Crystal record: KNa3TiS4 (P-43m)

This crystal was modelled from KLi3TiS4 (P-43m; itself a constructed crystal) by replacing Li by Na.

VASP relaxed the cell in HSE06, with PBE PAW potentials (Na_pv, S, K_sv, Ti_sv), a 520 eV cutoff, Gaussian smearing of 0.02 eV, 25% exact exchange screened at 0.2 1/Å, and energies, forces and stresses corrected to twice the k-points along each axis by r2SCAN's change. A copy was also relaxed with r2SCAN (VASP) and the machine-learned potential PET-MAD-S 1.6+D3(BJ).

Computing times, on virtual CPUs of a shared Intel Xeon server
Method | k-points | One run
HSE06 (VASP) | 3×3×3 | not given
r2SCAN (VASP) | 5×5×5 | not given
rSCAN (GPAW) | 5×5×5 | 4.9 min on 2 CPUs
mTASK (VASP) | 5×5×5 | not given
DD-r2SCANH (VASP) | 3×3×3 | not given
PET-MAD-S 1.6+D3(BJ) | n/a | under 1 s on 1 CPU
PBEsol+DMFT (w2dynamics) | 6×6×6 | not given
One run is the wall time to compute the 9-atom cell from scratch, at fixed geometry with those k-points, plus any analysis of its bands, orbitals and charges, which differs between methods. One run of DD-r2SCANH (VASP) leaves out the run for its permittivity. Semilocal runs correct the energies, forces and stresses of HSE06 (VASP) for a coarse k-mesh, and a single run's time leaves them out. DMFT's k-points and times are for primitive cells, which can have fewer atoms, and one run covers its bands and all the iterations of its loop.

The formation energy's elemental references include the S8 molecule. The HSE06 k-mesh is coarse, which can put its gap about 0.05 eV off.

data_KNa3TiS4
_symmetry_space_group_name_H-M 'P-43m'
_symmetry_Int_Tables_number 215
_cell_length_a 6.625
_cell_length_b 6.625
_cell_length_c 6.625
_cell_angle_alpha 90
_cell_angle_beta 90
_cell_angle_gamma 90
loop_
_atom_site_label
_atom_site_fract_x
_atom_site_fract_y
_atom_site_fract_z
Na1 0 0.5 0.5
S1 0.3022 0.3022 0.3022
K1 0 0 0
Ti1 0.5 0.5 0.5

Property | Method and value
Band gap (eV) | HSE06 gives 3.81, r2SCAN gives 2.95
Formation energy (eV/atom) | HSE06 gives −1.356, r2SCAN gives −1.450, PET-MAD-S 1.6+D3(BJ) gives −1.486
Volume per atom (Å³) | HSE06 gives 32.30, r2SCAN gives 31.84, PET-MAD-S 1.6+D3(BJ) gives 30.96
Bulk modulus (GPa) | PET-MAD-S 1.6+D3(BJ) gives 18

In HSE06 the gap is indirect; the conduction edge is mainly Ti d. The hybrid DD-r2SCANH in the program VASP disagrees on the band gap, giving 5.41 eV. Dynamical mean-field theory (PBEsol+DMFT in w2dynamics; U = 3.7 eV and J = 0.57 eV on Ti d; a static U of 3 eV on S p) describes the paramagnet at 600 K. Such results depend on U and J, and a gap is typically 0.6 eV off. The paramagnet is an insulator, whose states are 0% Ti d just below the gap and 76% just above. It has a gap of about 2.9 eV and no large unscreened d moment.

At 0 K, PBEsol in the program VASP finds no imaginary vibration at the zone centre.